Relaxed structures: β-Al0.5In0.25Ga1.25O3/β-Al1.5Ga0.5O3 on β-Al0.75Ga1.25O3(−201)

Each layer is strained to the substrate's lattice, and an alloy is one ordered cell. In a superlattice, the layers' middles were held while the interfaces relaxed.

Bulk beta-Al0.5In0.25Ga1.25O3, strained in its (-201) plane (Al0.5In0.25Ga1.25O3), relaxed in r2SCAN:
{"group": "Pm", "cell": {"a": 5.871, "b": 2.991, "c": 12.099, "beta": 102.31}, "sites": [["Al", "1b", 0.1626, 0.5, 0.8451], ["Al", "1b", 0.8455, 0.5, 0.1477], ["Ga", "1a", 0.2986, 0, 0.088], ["Ga", "1a", 0.3442, 0, 0.6647], ["Ga", "1a", 0.7045, 0, 0.9043], ["Ga", "1b", 0.1921, 0.5, 0.4113], ["Ga", "1b", 0.8078, 0.5, 0.6088], ["In", "1a", 0.6541, 0, 0.342], ["O", "1a", 0.0408, 0, 0.1516], ["O", "1a", 0.238, 0, 0.5012], ["O", "1a", 0.3863, 0, 0.8321], ["O", "1a", 0.6162, 0, 0.159], ["O", "1a", 0.7696, 0, 0.5194], ["O", "1a", 0.9571, 0, 0.8357], ["O", "1b", 0.1181, 0.5, 0.6829], ["O", "1b", 0.2586, 0.5, 0.9986], ["O", "1b", 0.4057, 0.5, 0.3243], ["O", "1b", 0.5561, 0.5, 0.6744], ["O", "1b", 0.7427, 0.5, 0.9927], ["O", "1b", 0.9014, 0.5, 0.3162]]}

A superlattice of the two layers (24 Al, 21 Ga, 3 In and 72 O atoms), relaxed in r2SCAN:
120
Lattice="14.5304 0 0 0 2.991 0 5.8852 0 27.9155" pbc="T T T"
Al 9.685 0 0.023
In 4.952 0 0.057
Al 2.163 1.496 0.071
O 12.865 0 0.999
O 10.609 1.496 0.968
O 3.067 0 1.112
O 8.264 0 1.257
O 0.791 1.496 1.293
O 5.672 1.496 1.295
Ga 14.477 0 1.902
Ga 7.381 1.496 1.876
Ga 10.849 1.496 2.807
Ga 3.377 0 2.962
O 9.999 0 3.422
O 2.516 1.496 3.56
O 14.766 0 3.748
O 7.28 1.496 3.724
O 12.451 1.496 3.669
O 4.969 0 3.864
Ga 13.044 0 4.748
Al 1.137 1.496 4.739
In 8.396 0 4.795
Al 5.593 1.496 4.816
O 14.015 1.496 5.726
O 1.734 0 5.765
O 6.491 0 5.85
O 11.587 0 6.022
O 4.21 1.496 6.04
O 9.048 1.496 6.065
Ga 3.359 0 6.644
Ga 10.744 1.496 6.67
Ga 14.251 1.496 7.562
Ga 6.786 0 7.705
O 13.388 0 8.172
O 5.929 1.496 8.323
O 3.642 0 8.509
O 10.679 1.496 8.513
O 15.84 1.496 8.451
O 8.373 0 8.633
Ga 16.456 0 9.51
Al 4.552 1.496 9.54
In 11.823 0 9.583
Al 8.997 1.496 9.584
O 5.162 0 10.52
O 9.917 0 10.618
O 2.878 1.496 10.555
O 14.983 0 10.78
O 7.633 1.496 10.815
O 12.478 1.496 10.863
Ga 6.774 0 11.402
Ga 14.181 1.496 11.481
Ga 2.949 1.496 12.431
Ga 10.228 0 12.469
O 16.578 0 13.044
O 9.358 1.496 13.069
O 4.615 1.496 13.203
O 7.025 0 13.27
O 14.228 1.496 13.34
O 11.853 0 13.368
Ga 5.3 0 14.235
Al 15.158 0 14.305
Al 7.971 1.496 14.284
Al 12.508 1.496 14.302
O 8.66 0 15.237
O 15.824 1.496 15.247
O 13.493 0 15.311
O 6.297 1.496 15.264
O 3.819 0 15.475
O 11.066 1.496 15.513
Al 10.249 0 16.011
Ga 17.464 1.496 16.048
Al 13.621 0 17.112
Ga 6.366 1.496 17.126
O 12.814 1.496 17.631
O 5.452 0 17.697
O 10.389 0 17.824
O 15.206 0 17.92
O 8.038 1.496 17.885
O 17.579 1.496 17.915
Al 8.726 0 18.81
Al 11.364 1.496 18.841
Al 4.007 0 18.89
Al 15.896 1.496 18.864
O 12.056 0 19.78
O 4.686 1.496 19.831
O 9.677 1.496 19.802
O 16.875 0 19.876
O 7.273 0 20.008
O 14.453 1.496 20.07
Al 13.64 0 20.57
Ga 6.362 1.496 20.573
Al 17.017 0 21.673
Ga 9.764 1.496 21.67
O 8.854 0 22.235
O 16.204 1.496 22.173
O 13.782 0 22.367
O 6.45 1.496 22.442
O 11.441 1.496 22.413
O 18.601 0 22.463
Al 14.755 1.496 23.344
Al 7.384 0 23.409
Al 12.12 0 23.354
Al 19.292 1.496 23.402
O 15.434 0 24.326
O 8.057 1.496 24.342
O 13.086 1.496 24.288
O 5.722 0 24.413
O 10.677 0 24.56
O 17.834 1.496 24.601
Al 17.028 0 25.116
Ga 9.727 1.496 25.065
Ga 13.349 1.496 26.119
Al 5.843 0 26.216
O 12.482 0 26.687
O 19.572 1.496 26.727
O 17.21 0 26.913
O 9.681 1.496 26.917
O 7.388 0 27.037
O 14.944 1.496 26.979
Al 18.149 1.496 27.911
